Relaxed crystal structures

SrCo2V2O8 (I41cd), relaxed in r2SCAN+U:
{"group": "I4_1cd", "cell": {"a": 12.256, "c": 8.458}, "sites": [["Sr", "8a", 0, 0, 0], ["Co", "16b", 0.1666, 0.1702, 0.2882], ["V", "16b", 0.0796, 0.2616, 0.9177], ["O", "16b", 0.0007, 0.173, 0.3196], ["O", "16b", 0.0035, 0.3553, 0.5075], ["O", "16b", 0.1559, 0.1831, 0.0479], ["O", "16b", 0.1594, 0.332, 0.7819]]}

CoVO4 (I41md), relaxed in r2SCAN+U:
{"group": "I4_1md", "cell": {"a": 6.288, "c": 5.593}, "sites": [["Co", "4a", 0, 0, 0], ["V", "4a", 0, 0, 0.5141], ["O", "8b", 0, 0.2988, -0.0109], ["O", "8b", 0, 0.3093, 0.5061]]}

CoVO4 (Cc), no spin, relaxed in r2SCAN+U:
{"group": "Cc", "cell": {"a": 5.613, "b": 8.892, "c": 5.248, "beta": 121.26}, "sites": [["Co", "4a", 0, 0.1301, 0], ["V", "4a", 0.0381, 0.3738, 0.5409], ["O", "4a", 0.1377, 0.2767, 0.3012], ["O", "4a", 0.1588, 0.2248, 0.8073], ["O", "4a", 0.3457, 0.4785, 0.6983], ["O", "4a", 0.3477, 0.0335, 0.1792]]}

CoVO3 (P-1), relaxed in r2SCAN+U:
{"group": "P-1", "cell": {"a": 5.415, "b": 5.429, "c": 5.503, "alpha": 53.5, "beta": 55.68, "gamma": 55.39}, "sites": [["Co", "2i", 0.3579, 0.3626, 0.35], ["V", "2i", 0.1635, 0.1394, 0.1447], ["O", "2i", 0.5663, 0.9382, 0.2304], ["O", "2i", 0.2243, 0.5495, 0.9648], ["O", "2i", 0.9451, 0.2151, 0.5739]]}

CoV3O6 (P1), relaxed in r2SCAN+U:
{"group": "P1", "cell": {"a": 4.975, "b": 5.036, "c": 5.411, "alpha": 91.89, "beta": 116.08, "gamma": 119.35}, "sites": [["Co", "1a", 0, 0, 0], ["V", "1a", 0.0074, 0.5095, 0.5263], ["V", "1a", 0.4298, 0.7192, 0.1265], ["V", "1a", 0.4307, 0.2084, 0.6207], ["O", "1a", 0.2345, 0.7988, 0.3433], ["O", "1a", 0.2387, 0.9146, 0.8244], ["O", "1a", 0.5035, 0.5915, 0.8142], ["O", "1a", 0.5657, 0.4381, 0.334], ["O", "1a", 0.9168, 0.3203, 0.8303], ["O", "1a", 0.9208, 0.1118, 0.3421]]}

Co2VO4 (P41), relaxed in r2SCAN+U:
{"group": "P4_1", "cell": {"a": 5.951, "c": 8.344}, "sites": [["Co", "4a", 0.004, 0.2522, 0], ["Co", "4a", 0.2483, 0.256, 0.374], ["V", "4a", 0.2425, 0.4928, 0.7534], ["O", "4a", 0.0253, 0.2723, 0.7487], ["O", "4a", 0.0296, 0.7363, 0.7496], ["O", "4a", 0.2593, 0.5169, 0.5168], ["O", "4a", 0.2761, 0.488, 0.9825]]}
